Relaxed structures from a DFT study of these cases:
- the reaction O-H* + MoCl5 → O-MoCl4* + HCl at a full inhibitor layer of (dimethylamino)trimethylsilane (bound by SiMe3(NMe2) + H* → SiC3H9* + C2H7N; 2.7 per nm²), less one molecule per cell, on amorphous Al2O3 with 7.2 OH per nm²
- MoCl5 adsorbed on a full inhibitor layer of (dimethylamino)trimethylsilane (bound by SiMe3(NMe2) + H* → SiC3H9* + C2H7N; 2.7 per nm²), less one molecule per cell, on amorphous Al2O3 with 7.2 OH per nm²
- the reaction O-[C3H9Si]* + MoCl5 → O-MoCl4* + [C3H9Si]Cl at a full inhibitor layer of (dimethylamino)trimethylsilane (bound by SiMe3(NMe2) + H* → SiC3H9* + C2H7N; 2.7 per nm²), less one molecule per cell, on amorphous Al2O3 with 7.2 OH per nm²
- the reaction O-[C3H9Si]* + MoCl5 → O-MoCl4* + [C3H9Si]Cl at a full inhibitor layer of (dimethylamino)trimethylsilane (bound by SiMe3(NMe2) + H* → SiC3H9* + C2H7N; 2.7 per nm²) on amorphous Al2O3 with 7.2 OH per nm²
- the reaction O-H* + MoCl5 → O-MoCl4* + HCl at a full inhibitor layer of (dimethylamino)trimethylsilane (bound by SiMe3(NMe2) + H* → SiC3H9* + C2H7N; 2.7 per nm²) on amorphous Al2O3 with 7.2 OH per nm²
- MoCl5 adsorbed on a full inhibitor layer of (dimethylamino)trimethylsilane (bound by SiMe3(NMe2) + H* → SiC3H9* + C2H7N; 2.7 per nm²) on amorphous Al2O3 with 7.2 OH per nm²

They can include metastable forms and reference structures, such as a clean host or a free molecule. Learned potentials proposed many of the starting structures, and made any amorphous part.

A slab (Al36C9Cl5H38MoO61Si3, net moment 1 μB), relaxed in r2SCAN+rVV10 with the first 52 atoms held:
153
Lattice="10.3634 0 0 -0.0736 10.699 0 0 0 30" pbc="T T F"
H 0.559 4.656 6
H 9.607 0.713 6.199
H 5.632 10.403 6.731
O 0.467 5.129 6.829
O 9.748 10.666 6.761
H 9.216 6.821 7.071
O 5.081 10.394 7.52
H 5.85 3.325 7.611
H 1.074 0.032 7.696
O 8.667 6.339 7.703
O 9.895 2.857 7.856
O 7.309 9.059 7.923
O 7.394 1.112 8.008
O 5.21 2.731 8.013
O 2.407 3.369 8.13
Al 9.449 4.684 8.081
Al 1.776 5.05 8.104
O 2.843 6.349 8.106
Al 8.641 10.293 8.097
O 1.708 0.529 8.281
Al 1.059 2.227 8.485
Al 5.694 1.061 8.626
O 7.882 4.029 8.639
O 9.609 8.793 8.656
Al 8.473 2.212 8.85
Al 5.698 9.097 8.78
Al 8.071 7.672 8.858
O 3.776 9.044 9.201
Al 3.864 3.176 9.336
O 0.419 4.942 9.326
O 9.387 0.712 9.424
Al 3.141 7.388 9.432
O 4.031 1.361 9.509
O 6.329 7.542 9.528
Al 2.936 10.63 9.5
O 5.972 10.427 9.972
Al 6.879 4.149 10.114
O 0.801 2.328 10.245
O 5.134 4.168 10.174
Al 10.305 8.272 10.16
O 1.593 7.613 10.329
O 9.011 7.104 10.36
O 7.605 2.534 10.503
O 2.728 4.054 10.619
Al 0.226 0.58 10.739
O 4.096 6.629 10.674
Al 0.954 4.024 10.781
O 1.936 10.629 10.955
O 7.274 5.504 11.122
Al 5.875 6.843 11.183
O 9.971 9.604 11.252
Al 4.009 4.947 11.604
Al 8.88 5.927 11.702
Al 5.912 10.137 11.652
O 10.035 4.543 11.913
Al 8.04 1.825 12.08
Al 1.992 7.298 12.091
O 9.743 1.286 12.222
O 6.404 8.438 12.166
O 6.928 0.563 12.567
O 2.482 5.677 12.553
O 5.232 5.983 12.619
O 4.418 10.502 12.551
O 0.256 7.471 12.69
Al 2.562 10.389 12.707
O 4.547 3.575 12.753
Al 10.113 9.162 12.906
O 2.715 8.553 13.105
O 7.711 3.169 13.154
O 2.342 1.41 13.308
O 8.634 5.976 13.5
O 0.86 10.26 13.598
Al 0.383 1.247 13.732
Al 3.566 2.53 13.758
Al 6.074 3.334 13.752
Al 9.587 4.293 13.76
Al 7.044 8.425 13.839
O 8.795 8.874 14.048
Al 5.374 0.186 14.11
O 0.236 2.898 14.278
Al 2.273 5.399 14.288
Al 5.177 6.111 14.329
O 5.13 1.895 14.44
Al 10.015 6.93 14.424
O 0.564 5.433 14.466
H 1.646 3.339 14.717
O 2.607 3.71 14.685
O 6.528 7.105 14.826
O 6.655 9.925 14.76
O 6.054 4.671 14.89
O 3.528 6.556 14.872
Al 2.836 8.316 15.025
O 3.901 9.945 14.988
O 9.319 0.968 15.116
O 0.987 7.975 15.168
O 8.72 4.126 15.376
Al 7.627 5.56 15.408
Al 8.355 10.191 15.362
Al 9.58 2.642 15.918
O 8.948 6.779 15.878
H 3.87 10.159 15.934
H 0.915 8.022 16.136
H 8.694 7.566 16.391
H 3.255 1.71 16.539
H 5.709 8.827 16.706
H 4.1 3.253 16.769
O 2.791 8.472 16.798
O 0.605 2.575 16.917
H 0.85 5.322 16.889
O 8.506 9.414 16.892
H 2.595 5.532 17.143
H 5.393 7.168 17.137
C 3.434 2.531 17.243
Cl 6.053 0.731 17.392
O 8.381 2.645 17.53
C 5.419 8.183 17.531
H 6.821 10.451 17.537
C 1.684 5.09 17.556
Cl 6.997 5.378 17.679
Si 1.791 3.238 17.812
H 0.85 10.658 17.916
H 0.796 7.796 17.99
H 3.96 2.117 18.1
Si 3.703 8.455 18.166
H 9.682 6.862 18.295
H 6.196 8.202 18.29
Si 9.221 9.325 18.404
H 3.315 0.197 18.527
H 10.001 1.018 18.469
H 1.488 5.603 18.494
C 10.222 7.772 18.55
C 0.09 0.043 18.618
Mo 7.78 3.387 18.96
H 3.761 6.1 19.064
C 3.434 10.022 19.146
C 3.46 7.086 19.418
H 0.501 0.028 19.63
C 1.709 2.838 19.635
H 0.144 7.683 19.604
Cl 5.63 3.382 19.729
H 7.11 9.913 19.713
H 2.066 1.825 19.829
H 2.455 7.019 19.835
H 7.548 8.198 19.835
C 7.944 9.214 19.763
H 2.58 9.898 19.817
H 4.307 10.243 19.768
Cl 9.185 4.823 19.988
H 0.723 2.941 20.085
H 2.384 3.524 20.159
H 4.131 7.346 20.246
Cl 8.283 1.791 20.523
H 8.465 9.42 20.703

A slab (Al36C9Cl4H37MoO61Si3, net moment 1 μB), relaxed in r2SCAN+rVV10 with the first 52 atoms held:
151
Lattice="10.3634 0 0 -0.0736 10.699 0 0 0 30" pbc="T T F"
H 0.559 4.656 6
H 9.607 0.713 6.199
H 5.632 10.403 6.731
O 0.467 5.129 6.829
O 9.748 10.666 6.761
H 9.216 6.821 7.071
O 5.081 10.394 7.52
H 5.85 3.325 7.611
H 1.074 0.032 7.696
O 8.667 6.339 7.703
O 9.895 2.857 7.856
O 7.309 9.059 7.923
O 7.394 1.112 8.008
O 5.21 2.731 8.013
O 2.407 3.369 8.13
Al 9.449 4.684 8.081
Al 1.776 5.05 8.104
O 2.843 6.349 8.106
Al 8.641 10.293 8.097
O 1.708 0.529 8.281
Al 1.059 2.227 8.485
Al 5.694 1.061 8.626
O 7.882 4.029 8.639
O 9.609 8.793 8.656
Al 8.473 2.212 8.85
Al 5.698 9.097 8.78
Al 8.071 7.672 8.858
O 3.776 9.044 9.201
Al 3.864 3.176 9.336
O 0.419 4.942 9.326
O 9.387 0.712 9.424
Al 3.141 7.388 9.432
O 4.031 1.361 9.509
O 6.329 7.542 9.528
Al 2.936 10.63 9.5
O 5.972 10.427 9.972
Al 6.879 4.149 10.114
O 0.801 2.328 10.245
O 5.134 4.168 10.174
Al 10.305 8.272 10.16
O 1.593 7.613 10.329
O 9.011 7.104 10.36
O 7.605 2.534 10.503
O 2.728 4.054 10.619
Al 0.226 0.58 10.739
O 4.096 6.629 10.674
Al 0.954 4.024 10.781
O 1.936 10.629 10.955
O 7.274 5.504 11.122
Al 5.875 6.843 11.183
O 9.971 9.604 11.252
Al 4.009 4.947 11.604
Al 5.897 10.132 11.641
Al 8.882 5.92 11.702
O 10.048 4.535 11.933
Al 8.023 1.819 12.086
Al 2 7.302 12.087
O 9.736 1.298 12.227
O 6.387 8.445 12.171
O 4.411 10.543 12.507
O 6.905 0.552 12.583
O 2.49 5.681 12.56
O 5.233 5.989 12.622
O 0.268 7.48 12.692
Al 2.568 10.41 12.711
O 4.538 3.577 12.754
Al 10.115 9.171 12.909
O 2.724 8.564 13.081
O 7.676 3.148 13.157
O 2.316 1.444 13.28
O 8.642 5.985 13.491
O 0.865 10.27 13.603
Al 0.368 1.252 13.742
Al 3.559 2.53 13.758
Al 6.057 3.357 13.763
Al 9.634 4.31 13.791
Al 7.029 8.457 13.844
O 8.782 8.878 14.028
Al 5.407 0.222 14.058
Al 2.296 5.413 14.298
Al 5.168 6.141 14.333
O 0.225 2.877 14.393
Al 10.034 6.941 14.414
O 5.124 1.912 14.464
O 0.585 5.44 14.472
O 2.63 3.72 14.707
H 1.677 3.353 14.77
O 6.506 7.147 14.845
O 6.647 9.948 14.794
O 6.04 4.702 14.885
O 3.526 6.589 14.878
O 3.875 10.021 14.884
Al 2.85 8.363 14.992
O 9.284 0.926 15.088
O 1.009 7.987 15.164
O 8.68 4.158 15.335
Al 7.624 5.608 15.357
Al 8.354 10.143 15.4
O 8.959 6.793 15.84
H 3.774 10.278 15.815
Al 9.356 2.601 15.888
H 2.113 1.342 16.028
H 0.901 8.083 16.123
H 8.73 7.611 16.329
H 3.569 2.081 16.735
H 1.268 5.111 16.736
O 2.871 8.62 16.743
O 8.623 9.257 16.845
C 2.582 1.675 16.961
O 7.697 2.383 17.037
H 5.969 9.317 17.098
H 2.967 4.84 17.232
H 5.067 0.086 17.31
O 10.321 2.657 17.296
C 1.921 4.699 17.51
H 2.72 0.782 17.572
Cl 7.057 5.474 17.626
C 5.255 9.816 17.753
Si 1.463 2.914 17.855
H 4.584 6.401 17.945
H 0.896 7.674 17.923
Si 3.758 8.752 18.117
H 9.849 6.625 18.178
H 0.619 10.649 18.342
H 1.741 5.296 18.406
Si 9.159 9.027 18.413
Mo 7.253 3.152 18.512
C -0.041 7.561 18.476
Cl 5.003 3.322 18.739
C 4.232 7.063 18.734
H 5.765 10.058 18.683
H 9.556 0.754 18.789
C 10.068 10.547 18.928
H 7.083 7.875 19.126
H 3.364 6.588 19.196
H 5.013 7.119 19.497
H 0.251 7.446 19.525
H 2.679 10.618 19.457
C 7.786 8.571 19.584
C 2.886 9.554 19.562
C 1.606 2.673 19.696
H 1.958 9.05 19.832
Cl 8.715 4.175 19.936
Cl 7.186 1.406 19.993
H 1.262 1.698 20.036
H 2.65 2.786 20.001
H 7.233 9.423 19.97
H -0.016 10.49 19.982
H 1.031 3.435 20.225
H 8.238 8.056 20.437
H 3.569 9.449 20.411

A slab (Al36C9Cl5H38MoO61Si3, net moment 1 μB), relaxed in r2SCAN+rVV10 with the first 52 atoms held:
153
Lattice="10.3634 0 0 -0.0736 10.699 0 0 0 30" pbc="T T F"
H 0.559 4.656 6
H 9.607 0.713 6.199
H 5.632 10.403 6.731
O 0.467 5.129 6.829
O 9.748 10.666 6.761
H 9.216 6.821 7.071
O 5.081 10.394 7.52
H 5.85 3.325 7.611
H 1.074 0.032 7.696
O 8.667 6.339 7.703
O 9.895 2.857 7.856
O 7.309 9.059 7.923
O 7.394 1.112 8.008
O 5.21 2.731 8.013
O 2.407 3.369 8.13
Al 9.449 4.684 8.081
Al 1.776 5.05 8.104
O 2.843 6.349 8.106
Al 8.641 10.293 8.097
O 1.708 0.529 8.281
Al 1.059 2.227 8.485
Al 5.694 1.061 8.626
O 7.882 4.029 8.639
O 9.609 8.793 8.656
Al 8.473 2.212 8.85
Al 5.698 9.097 8.78
Al 8.071 7.672 8.858
O 3.776 9.044 9.201
Al 3.864 3.176 9.336
O 0.419 4.942 9.326
O 9.387 0.712 9.424
Al 3.141 7.388 9.432
O 4.031 1.361 9.509
O 6.329 7.542 9.528
Al 2.936 10.63 9.5
O 5.972 10.427 9.972
Al 6.879 4.149 10.114
O 0.801 2.328 10.245
O 5.134 4.168 10.174
Al 10.305 8.272 10.16
O 1.593 7.613 10.329
O 9.011 7.104 10.36
O 7.605 2.534 10.503
O 2.728 4.054 10.619
Al 0.226 0.58 10.739
O 4.096 6.629 10.674
Al 0.954 4.024 10.781
O 1.936 10.629 10.955
O 7.274 5.504 11.122
Al 5.875 6.843 11.183
O 9.971 9.604 11.252
Al 4.009 4.947 11.604
Al 5.875 10.111 11.634
Al 8.893 5.923 11.707
O 10.072 4.539 11.964
Al 8.005 1.802 12.087
Al 2.001 7.278 12.083
O 9.73 1.309 12.23
O 6.363 8.446 12.179
O 4.381 10.551 12.48
O 6.88 0.531 12.583
O 2.483 5.655 12.58
O 5.236 5.965 12.609
O 0.288 7.441 12.67
Al 2.547 10.398 12.7
O 4.496 3.59 12.777
Al 10.106 9.143 12.899
O 2.747 8.539 13.069
O 7.604 3.084 13.188
O 2.276 1.452 13.299
O 8.633 5.928 13.505
O 0.887 10.239 13.548
Al 0.371 1.22 13.755
Al 3.505 2.549 13.763
Al 6.006 3.349 13.787
Al 9.716 4.356 13.84
Al 7.079 8.511 13.848
O 8.82 8.64 13.945
Al 5.365 0.239 14.017
Al 2.269 5.423 14.327
Al 5.146 6.164 14.308
Al 9.963 7.046 14.438
O 5.056 1.913 14.468
O 0.179 2.868 14.46
O 0.562 5.515 14.547
O 2.599 3.724 14.767
O 6.51 7.15 14.766
O 6.593 9.965 14.788
H 1.661 3.359 14.887
O 6.03 4.729 14.902
O 3.518 6.585 14.868
O 3.824 10.059 14.863
O 9.435 0.824 15.039
Al 2.842 8.357 14.954
Al 7.637 5.642 15.135
O 1.004 8.028 15.18
O 8.621 4.162 15.321
Al 9.096 2.513 15.715
Al 8.008 10.603 15.707
H 3.741 10.284 15.802
O 8.868 6.773 15.892
H 0.912 8.114 16.141
O 7.525 1.578 16.223
H 8.57 7.594 16.329
O 2.969 8.555 16.702
H 6.786 1.888 16.756
H 3.808 2.559 16.817
H 4.943 3.919 16.806
O 8.432 9.414 16.872
H 6.087 7.958 16.989
H 1.029 10.209 17.123
H 5.273 10.658 17.31
C 4.478 3.161 17.433
H 5.133 6.535 17.443
O 9.601 2.795 17.514
H 5.249 2.509 17.841
Cl 2.016 4.993 17.831
H 0.612 7.388 17.787
C 5.431 7.54 17.755
H 0.239 0.861 17.869
Si 3.951 8.646 17.998
C 0.452 10.52 18
C 4.608 10.399 18.143
H 3.879 0.439 18.189
Cl 7.465 4.915 18.159
Si 9.387 9.336 18.228
H 9.41 6.851 18.387
C 10.144 7.653 18.442
H 6.023 7.441 18.667
Si 3.491 3.872 18.832
H 1.121 10.47 18.861
Mo 8.888 3.243 19.046
H 5.202 10.508 19.055
H 2.087 1.854 19.166
H 2.583 7.263 19.54
H 0.195 7.637 19.454
H 4.861 5.831 19.576
C 3.076 8.234 19.591
Cl 6.937 2.197 19.657
C 8.309 9.558 19.726
H 7.705 10.463 19.713
C 2.695 2.508 19.791
H 7.637 8.696 19.781
H 2.326 8.981 19.855
C 4.377 4.972 20.031
H 3.486 1.904 20.248
Cl 9.849 4.865 20.307
H 3.806 8.199 20.406
Cl 9.882 1.747 20.497
H 5.144 4.383 20.54
H 2.061 2.891 20.59
H 8.904 9.57 20.641
H 3.67 5.329 20.784

A slab (Al36C6Cl4H29MoO61Si2, net moment 1 μB), relaxed in r2SCAN+rVV10 with the first 52 atoms held:
139
Lattice="10.3634 0 0 -0.0736 10.699 0 0 0 30" pbc="T T F"
H 0.559 4.656 6
H 9.607 0.713 6.199
H 5.632 10.403 6.731
O 0.467 5.129 6.829
O 9.748 10.666 6.761
H 9.216 6.821 7.071
O 5.081 10.394 7.52
H 5.85 3.325 7.611
H 1.074 0.032 7.696
O 8.667 6.339 7.703
O 9.895 2.857 7.856
O 7.309 9.059 7.923
O 7.394 1.112 8.008
O 5.21 2.731 8.013
O 2.407 3.369 8.13
Al 9.449 4.684 8.081
Al 1.776 5.05 8.104
O 2.843 6.349 8.106
Al 8.641 10.293 8.097
O 1.708 0.529 8.281
Al 1.059 2.227 8.485
Al 5.694 1.061 8.626
O 7.882 4.029 8.639
O 9.609 8.793 8.656
Al 8.473 2.212 8.85
Al 5.698 9.097 8.78
Al 8.071 7.672 8.858
O 3.776 9.044 9.201
Al 3.864 3.176 9.336
O 0.419 4.942 9.326
O 9.387 0.712 9.424
Al 3.141 7.388 9.432
O 4.031 1.361 9.509
O 6.329 7.542 9.528
Al 2.936 10.63 9.5
O 5.972 10.427 9.972
Al 6.879 4.149 10.114
O 0.801 2.328 10.245
O 5.134 4.168 10.174
Al 10.305 8.272 10.16
O 1.593 7.613 10.329
O 9.011 7.104 10.36
O 7.605 2.534 10.503
O 2.728 4.054 10.619
Al 0.226 0.58 10.739
O 4.096 6.629 10.674
Al 0.954 4.024 10.781
O 1.936 10.629 10.955
O 7.274 5.504 11.122
Al 5.875 6.843 11.183
O 9.971 9.604 11.252
Al 4.009 4.947 11.604
Al 5.87 10.115 11.637
Al 8.892 5.925 11.699
O 10.072 4.551 11.963
Al 7.999 1.798 12.089
Al 2.006 7.287 12.088
O 9.728 1.315 12.205
O 6.364 8.447 12.174
O 4.382 10.553 12.497
O 6.883 0.522 12.588
O 2.473 5.652 12.568
O 5.235 5.965 12.608
O 0.3 7.455 12.687
Al 2.55 10.399 12.705
O 4.479 3.602 12.809
Al 10.103 9.153 12.9
O 2.76 8.535 13.083
O 7.586 3.061 13.213
O 2.269 1.464 13.292
O 8.637 5.949 13.495
O 0.893 10.242 13.537
Al 0.374 1.229 13.72
Al 3.49 2.552 13.793
Al 5.992 3.336 13.824
Al 9.723 4.386 13.838
Al 7.077 8.518 13.842
Al 5.361 0.235 14.044
O 8.823 8.639 13.951
Al 2.265 5.415 14.307
Al 5.135 6.154 14.309
O 0.157 2.882 14.412
O 5.033 1.909 14.491
Al 9.973 7.072 14.456
O 0.565 5.533 14.561
O 2.582 3.726 14.813
O 6.498 7.154 14.752
O 6.6 9.957 14.799
O 9.402 0.821 14.928
H 1.645 3.361 14.911
O 6.025 4.733 14.919
O 3.507 6.56 14.864
O 3.814 10.062 14.884
Al 2.863 8.347 14.975
Al 7.628 5.664 15.082
O 1.021 8.042 15.219
O 8.607 4.191 15.312
Al 9.042 2.499 15.605
Al 8.035 10.601 15.694
H 3.759 10.278 15.827
O 8.846 6.776 15.899
O 7.513 1.569 16.181
H 0.92 8.084 16.184
H 8.572 7.604 16.339
O 3.091 8.477 16.717
O 8.572 9.461 16.865
H 7.088 1.811 17.025
H 6.223 7.7 17.135
H 1.305 10.245 17.185
H 5.455 10.526 17.206
O 9.663 2.727 17.333
H 0.429 0.96 17.649
H 5.157 6.377 17.667
C 5.503 7.391 17.895
H 1.051 7.745 17.928
C 0.632 10.654 17.946
Si 4.08 8.598 18.01
H 4.093 0.413 18.074
H 9.842 6.947 18.055
C 4.794 10.338 18.058
Si 9.581 9.454 18.19
C 0.059 7.802 18.385
H 1.283 0.034 18.871
Mo 9.326 3.417 18.893
H 6.028 7.343 18.851
Cl 8.155 5.363 19.026
H 5.403 10.483 18.955
Cl 7.161 2.402 19.093
Cl 0.947 4.592 19.087
H 0.242 7.65 19.453
C 3.195 8.277 19.618
H 2.79 7.264 19.663
C 8.547 9.735 19.708
H 7.976 10.662 19.681
H 7.845 8.901 19.81
H 2.377 8.974 19.805
H 3.911 8.381 20.439
H 9.17 9.751 20.605
Cl 9.954 2.178 20.682

A slab (Al36C6Cl5H30MoO61Si2, net moment 1 μB), relaxed in r2SCAN+rVV10 with the first 52 atoms held:
141
Lattice="10.3634 0 0 -0.0736 10.699 0 0 0 30" pbc="T T F"
H 0.559 4.656 6
H 9.607 0.713 6.199
H 5.632 10.403 6.731
O 0.467 5.129 6.829
O 9.748 10.666 6.761
H 9.216 6.821 7.071
O 5.081 10.394 7.52
H 5.85 3.325 7.611
H 1.074 0.032 7.696
O 8.667 6.339 7.703
O 9.895 2.857 7.856
O 7.309 9.059 7.923
O 7.394 1.112 8.008
O 5.21 2.731 8.013
O 2.407 3.369 8.13
Al 9.449 4.684 8.081
Al 1.776 5.05 8.104
O 2.843 6.349 8.106
Al 8.641 10.293 8.097
O 1.708 0.529 8.281
Al 1.059 2.227 8.485
Al 5.694 1.061 8.626
O 7.882 4.029 8.639
O 9.609 8.793 8.656
Al 8.473 2.212 8.85
Al 5.698 9.097 8.78
Al 8.071 7.672 8.858
O 3.776 9.044 9.201
Al 3.864 3.176 9.336
O 0.419 4.942 9.326
O 9.387 0.712 9.424
Al 3.141 7.388 9.432
O 4.031 1.361 9.509
O 6.329 7.542 9.528
Al 2.936 10.63 9.5
O 5.972 10.427 9.972
Al 6.879 4.149 10.114
O 0.801 2.328 10.245
O 5.134 4.168 10.174
Al 10.305 8.272 10.16
O 1.593 7.613 10.329
O 9.011 7.104 10.36
O 7.605 2.534 10.503
O 2.728 4.054 10.619
Al 0.226 0.58 10.739
O 4.096 6.629 10.674
Al 0.954 4.024 10.781
O 1.936 10.629 10.955
O 7.274 5.504 11.122
Al 5.875 6.843 11.183
O 9.971 9.604 11.252
Al 4.009 4.947 11.604
Al 8.889 5.921 11.698
Al 5.876 10.131 11.651
O 10.078 4.562 11.955
Al 8.006 1.812 12.092
Al 2.01 7.289 12.092
O 9.736 1.321 12.196
O 6.368 8.454 12.173
O 6.907 0.529 12.568
O 2.488 5.656 12.569
O 5.229 5.962 12.607
O 4.377 10.519 12.561
O 0.314 7.47 12.695
Al 2.529 10.392 12.694
O 4.487 3.593 12.821
Al 10.099 9.157 12.897
O 2.761 8.533 13.113
O 7.582 3.103 13.174
O 2.301 1.429 13.308
O 8.657 5.952 13.497
O 0.879 10.248 13.547
Al 0.36 1.243 13.717
Al 3.498 2.543 13.806
Al 6.005 3.316 13.829
Al 9.736 4.384 13.831
Al 7.093 8.533 13.839
O 8.84 8.636 13.965
Al 5.3 0.185 14.114
Al 2.278 5.383 14.298
Al 5.159 6.139 14.308
O 0.237 2.912 14.355
O 5.03 1.88 14.514
O 0.586 5.569 14.54
Al 9.981 7.086 14.462
O 6.529 7.139 14.703
H 1.607 3.339 14.839
O 2.578 3.708 14.806
O 6.601 9.977 14.788
O 9.38 0.886 14.915
O 6.043 4.721 14.928
O 3.514 6.549 14.882
Al 2.889 8.305 14.993
Al 7.658 5.649 15.075
O 3.862 9.886 15.065
O 8.658 4.189 15.318
O 1.052 8.083 15.28
Al 8.065 0.001 15.683
Al 9.214 2.546 15.767
O 8.868 6.781 15.92
H 0.749 8.654 16.002
H 3.998 10.125 16.013
O 7.577 1.649 16.277
H 8.562 7.605 16.348
H 0.657 0.169 16.66
O 8.486 9.522 16.835
H 0.513 5.631 16.945
H 7.007 1.856 17.021
O 3.169 8.141 16.962
O 10.133 2.619 17.212
H 2.699 7.318 17.177
H 2.054 4.801 17.315
Cl 6.122 7.505 17.539
H 1.426 9.554 17.528
C 0.693 10.358 17.62
C 1.093 5.131 17.721
Cl 4.815 10.621 17.838
Si 9.379 9.748 18.214
H 1.201 0.387 18.306
Si 0.12 3.677 18.399
H 8.328 4.899 18.392
H 9.924 7.335 18.43
H 1.294 5.837 18.53
Mo 4.377 8.422 18.708
H 8.708 1.304 18.884
C 8.904 4.352 19.145
C 9.502 8.107 19.077
C 8.631 0.305 19.314
H 2.097 2.467 19.277
Cl 3.785 6.299 19.397
H 8.512 7.768 19.393
H 7.577 0.059 19.465
H 8.269 3.561 19.55
C 1.162 2.842 19.703
Cl 2.612 9.264 19.876
H 9.113 5.052 19.957
H 10.132 8.174 19.967
H 0.644 2.001 20.167
H 9.105 0.33 20.299
H 1.425 3.547 20.496
Cl 5.79 8.762 20.468

A slab (Al36C6Cl5H30MoO61Si2, net moment 1 μB), relaxed in r2SCAN+rVV10 with the first 52 atoms held:
141
Lattice="10.3634 0 0 -0.0736 10.699 0 0 0 30" pbc="T T F"
H 0.559 4.656 6
H 9.607 0.713 6.199
H 5.632 10.403 6.731
O 0.467 5.129 6.829
O 9.748 10.666 6.761
H 9.216 6.821 7.071
O 5.081 10.394 7.52
H 5.85 3.325 7.611
H 1.074 0.032 7.696
O 8.667 6.339 7.703
O 9.895 2.857 7.856
O 7.309 9.059 7.923
O 7.394 1.112 8.008
O 5.21 2.731 8.013
O 2.407 3.369 8.13
Al 9.449 4.684 8.081
Al 1.776 5.05 8.104
O 2.843 6.349 8.106
Al 8.641 10.293 8.097
O 1.708 0.529 8.281
Al 1.059 2.227 8.485
Al 5.694 1.061 8.626
O 7.882 4.029 8.639
O 9.609 8.793 8.656
Al 8.473 2.212 8.85
Al 5.698 9.097 8.78
Al 8.071 7.672 8.858
O 3.776 9.044 9.201
Al 3.864 3.176 9.336
O 0.419 4.942 9.326
O 9.387 0.712 9.424
Al 3.141 7.388 9.432
O 4.031 1.361 9.509
O 6.329 7.542 9.528
Al 2.936 10.63 9.5
O 5.972 10.427 9.972
Al 6.879 4.149 10.114
O 0.801 2.328 10.245
O 5.134 4.168 10.174
Al 10.305 8.272 10.16
O 1.593 7.613 10.329
O 9.011 7.104 10.36
O 7.605 2.534 10.503
O 2.728 4.054 10.619
Al 0.226 0.58 10.739
O 4.096 6.629 10.674
Al 0.954 4.024 10.781
O 1.936 10.629 10.955
O 7.274 5.504 11.122
Al 5.875 6.843 11.183
O 9.971 9.604 11.252
Al 4.009 4.947 11.604
Al 5.881 10.11 11.635
Al 8.89 5.929 11.708
O 10.068 4.557 11.955
Al 8.004 1.818 12.097
Al 1.989 7.267 12.068
O 9.719 1.293 12.224
O 6.386 8.459 12.216
O 4.382 10.552 12.478
O 6.859 0.557 12.58
O 2.485 5.651 12.569
O 5.241 5.977 12.613
O 0.293 7.445 12.675
Al 2.549 10.415 12.68
O 4.491 3.609 12.817
Al 10.101 9.145 12.902
O 2.751 8.532 13.028
O 7.601 3.122 13.175
O 2.3 1.435 13.308
O 8.633 5.943 13.514
O 0.893 10.233 13.54
Al 0.346 1.205 13.765
Al 3.509 2.539 13.797
Al 6.014 3.342 13.818
Al 9.71 4.352 13.832
Al 7.102 8.548 13.908
Al 5.404 0.24 14.002
O 8.855 8.609 13.989
Al 2.268 5.39 14.302
Al 5.171 6.16 14.31
O 0.21 2.884 14.364
O 5.062 1.901 14.485
O 0.569 5.539 14.531
Al 9.976 7.065 14.459
O 2.587 3.709 14.796
O 6.513 7.167 14.814
O 6.66 10.033 14.808
H 1.634 3.332 14.858
O 6.05 4.735 14.93
O 3.52 6.564 14.858
Al 2.874 8.352 14.856
O 3.913 9.912 14.859
O 9.413 0.835 15.038
Al 7.667 5.64 15.102
O 1.052 8.058 15.211
O 8.667 4.183 15.351
Al 9.281 2.552 15.82
H 4.014 10.193 15.794
Al 8.044 0.049 15.85
O 8.883 6.767 15.952
H 0.841 8.44 16.075
O 7.625 1.743 16.349
H 8.564 7.56 16.413
O 3.207 8.273 16.717
H 3.573 7.403 16.926
H 7.024 2.009 17.048
H 2.283 4.736 17.089
H 0.799 5.73 17.073
Cl 1.797 10.684 17.083
O 10.281 2.648 17.213
O 8.193 9.67 17.169
Cl 5.011 0.045 17.552
C 1.435 5.087 17.684
Si 0.494 3.618 18.383
H 1.837 5.676 18.512
Mo 3.172 9.386 18.453
H 9.295 7.257 18.592
H 0.206 0.16 18.742
H 2.557 2.348 18.836
H 8.698 4.758 18.814
Si 8.329 9.576 18.818
H 7.577 7.255 18.995
Cl 4.591 7.632 19.042
C 8.531 7.756 19.187
Cl 1.386 8.222 19.256
C 9.742 0.025 19.426
C 1.725 2.708 19.449
C 9.437 4.239 19.43
H 9.288 1.009 19.579
H 6.678 0.472 19.741
H 1.279 1.848 19.947
H 8.935 3.411 19.937
H 6.048 9.502 19.915
C 6.923 10.143 19.916
H 2.137 3.372 20.214
H 9.775 4.942 20.195
H 8.773 7.586 20.239
Cl 3.311 10.602 20.327
H 10.058 10.394 20.393
H 7.352 10.11 20.924
